Relaxed structures: I4/mmm In(101) on Cmcm KCuO2(010)

10 cells of In(101) on 4 of KCuO2(010), with [15-1] along [100]; the film is strained by +1.5% and −3.9% in the plane and +2.3% along its normal. The learned potential PET-MAD placed the film on the substrate, for up to three pairs of terminations. DFT then relaxed up to 6 Å on each side of the interface, with the rest of the substrate held and the rest of the film rigid, and the same atoms of each slab alone.

The interface (Cu32In50K32O64), relaxed in r2SCAN+rVV10:
178
Lattice="-8.6021 0 0 -4.301 -10.8126 0 0 0 50.4" pbc="T T F"
K -10.747 -9.461 7.408
K -6.446 -9.461 7.408
K -6.446 -4.054 7.408
K -2.145 -4.054 7.408
O -8.596 -10.785 8.323
O -4.295 -10.785 8.323
O -8.597 -8.136 8.324
O -4.296 -8.136 8.324
O -8.596 -5.379 8.323
O -4.295 -5.379 8.323
O -8.597 -2.729 8.324
O -4.296 -2.729 8.324
Cu -8.6 -6.757 9.505
Cu -4.299 -6.757 9.505
Cu -8.6 -1.351 9.505
Cu -4.299 -1.351 9.505
Cu -8.6 -9.461 9.576
Cu -4.299 -9.461 9.576
Cu -8.6 -4.055 9.576
Cu -4.299 -4.055 9.576
O -8.604 -8.08 10.756
O -4.303 -8.08 10.756
O -8.601 -5.436 10.757
O -4.3 -5.436 10.757
O -8.604 -2.674 10.756
O -4.303 -2.674 10.756
O -8.601 -0.03 10.757
O -4.3 -0.03 10.757
K -10.747 -6.76 11.842
K -6.446 -6.76 11.842
K -6.446 -1.354 11.842
K -2.145 -1.354 11.842
K -8.602 -9.461 13.007
K -4.301 -9.461 13.007
K -8.602 -4.055 13.007
K -4.301 -4.055 13.007
O -10.753 -10.787 14.098
O -6.452 -10.787 14.098
O -10.753 -8.135 14.098
O -6.452 -8.135 14.098
O -6.452 -5.381 14.098
O -2.15 -5.381 14.098
O -6.451 -2.729 14.098
O -2.151 -2.729 14.098
Cu -10.753 -6.758 15.291
Cu -6.452 -6.758 15.291
Cu -6.452 -1.352 15.291
Cu -2.15 -1.352 15.291
Cu -10.753 -9.461 15.351
Cu -6.452 -9.461 15.351
Cu -6.452 -4.055 15.351
Cu -2.15 -4.055 15.351
O -10.753 -8.084 16.544
O -6.452 -8.084 16.544
O -10.753 -5.432 16.544
O -6.452 -5.432 16.544
O -6.452 -2.678 16.544
O -2.151 -2.678 16.544
O -6.452 -0.025 16.544
O -2.151 -0.025 16.544
K -8.602 -6.758 17.634
K -4.301 -6.758 17.634
K -8.602 -1.352 17.634
K -4.301 -1.352 17.634
K -10.753 -9.461 18.803
K -6.452 -9.461 18.803
K -6.452 -4.055 18.803
K -2.15 -4.055 18.803
O -8.602 -10.787 19.893
O -4.301 -10.787 19.893
O -8.602 -8.135 19.893
O -4.301 -8.135 19.893
O -8.602 -5.381 19.893
O -4.301 -5.381 19.893
O -8.602 -2.729 19.893
O -4.301 -2.729 19.893
Cu -8.602 -9.461 21.146
Cu -4.301 -9.461 21.146
Cu -8.602 -6.758 21.087
Cu -4.301 -6.758 21.087
Cu -8.602 -4.055 21.146
Cu -4.301 -4.055 21.146
Cu -8.602 -1.352 21.087
Cu -4.301 -1.352 21.087
O -8.602 -8.084 22.34
O -4.301 -8.084 22.34
O -8.602 -5.432 22.34
O -4.301 -5.432 22.34
O -8.602 -2.678 22.34
O -4.301 -2.678 22.34
O -8.602 -0.025 22.34
O -4.301 -0.025 22.34
K -10.753 -6.758 23.43
K -6.452 -6.758 23.43
K -6.452 -1.352 23.43
K -2.15 -1.352 23.43
K -8.604 -9.458 24.61
K -4.299 -9.457 24.582
K -8.603 -4.053 24.584
K -4.301 -4.053 24.589
O -10.772 -10.763 25.72
O -6.432 -10.767 25.716
O -10.77 -8.14 25.725
O -6.43 -8.144 25.719
O -10.741 -5.385 25.69
O -6.464 -5.383 25.681
O -6.442 -2.712 25.681
O -2.158 -2.71 25.687
Cu -10.773 -6.751 26.91
Cu -6.436 -6.75 26.897
Cu -6.462 -4.046 26.915
Cu -2.143 -4.046 26.922
Cu -6.482 -1.344 26.899
Cu -2.126 -1.342 26.901
Cu -10.799 -9.453 26.966
Cu -6.411 -9.456 26.961
O -10.709 -5.387 28.121
O -6.507 -5.39 28.11
O -6.432 -2.705 28.115
O -2.176 -2.7 28.116
O -10.846 -10.806 28.23
O -6.383 -10.807 28.23
O -10.832 -8.106 28.243
O -6.385 -8.099 28.227
K -8.603 -6.508 29.111
K -4.3 -1.574 29.086
K -4.312 -6.102 29.166
K -8.608 -1.859 29.177
In -11.221 -9.45 29.956
In -6.037 -9.438 29.964
In -8.901 -8.202 32.158
In -9.843 -4.825 32.236
In -2.06 -1.168 32.216
In -5.277 -0.43 32.211
In -3.486 -7.256 32.323
In -6.533 -6.088 32.276
In -4.224 -3.728 32.275
In -7.38 -2.791 32.321
In -4.968 -10.553 34.623
In -7.898 -9.617 34.75
In -10.954 -8.594 34.799
In -8.564 -6.28 34.832
In -5.474 -7.443 34.854
In -3.05 -5.266 34.868
In -6.101 -4.154 34.883
In -9.185 -2.955 34.858
In -3.558 -1.992 34.859
In -6.492 -0.938 34.922
In -6.758 -10.554 37.602
In -9.769 -9.473 37.602
In -4.177 -8.392 37.602
In -7.188 -7.31 37.602
In -10.199 -6.229 37.602
In -4.607 -5.148 37.602
In -7.618 -4.067 37.602
In -2.027 -2.985 37.602
In -5.038 -1.904 37.602
In -8.048 -0.823 37.602
In -11.652 -9.877 40.288
In -6.061 -8.796 40.288
In -9.072 -7.715 40.288
In -3.481 -6.634 40.288
In -6.491 -5.552 40.288
In -9.502 -4.471 40.288
In -3.911 -3.39 40.288
In -6.921 -2.309 40.288
In -1.33 -1.227 40.288
In -4.341 -0.146 40.288
In -4.91 -10.291 43.02
In -7.921 -9.21 43.02
In -10.932 -8.128 43.02
In -5.34 -7.047 43.02
In -8.351 -5.966 43.02
In -2.76 -4.885 43.02
In -5.771 -3.803 43.02
In -8.781 -2.722 43.02
In -3.19 -1.641 43.02
In -6.201 -0.559 43.02

The strained slab of I4/mmm In(101) alone (In50), relaxed in r2SCAN+rVV10:
50
Lattice="-8.6021 0 0 -4.301 -10.8126 0 0 0 24" pbc="T T F"
In -11.949 -10.136 6.592
In -6.356 -9.053 6.59
In -9.369 -7.973 6.592
In -3.777 -6.89 6.59
In -6.788 -5.811 6.592
In -9.8 -4.728 6.591
In -4.208 -3.647 6.59
In -7.217 -2.567 6.59
In -1.626 -1.484 6.588
In -4.636 -0.403 6.59
In -5.138 -10.571 9.304
In -8.149 -9.49 9.304
In -11.162 -8.408 9.305
In -5.57 -7.326 9.305
In -8.581 -6.246 9.305
In -2.99 -5.166 9.304
In -5.998 -4.082 9.304
In -9.009 -3.002 9.304
In -3.416 -1.922 9.303
In -6.427 -0.839 9.303
In -10.118 -9.898 12.002
In -4.527 -8.816 12.002
In -7.538 -7.735 12.002
In -10.548 -6.654 12.002
In -4.957 -5.572 12.002
In -7.968 -4.491 12.002
In -2.376 -3.41 12.002
In -5.387 -2.329 12.002
In -8.398 -1.248 12.002
In -2.807 -0.166 12.002
In -12.002 -10.302 14.687
In -6.411 -9.221 14.687
In -9.421 -8.14 14.687
In -3.83 -7.058 14.687
In -6.841 -5.977 14.687
In -9.851 -4.896 14.687
In -4.26 -3.815 14.687
In -7.271 -2.733 14.687
In -1.679 -1.652 14.687
In -4.69 -0.571 14.687
In -5.26 -10.716 17.42
In -8.271 -9.634 17.42
In -11.281 -8.553 17.42
In -5.69 -7.472 17.42
In -8.701 -6.391 17.42
In -3.109 -5.309 17.42
In -6.12 -4.228 17.42
In -9.131 -3.147 17.42
In -3.539 -2.066 17.42
In -6.55 -0.984 17.42
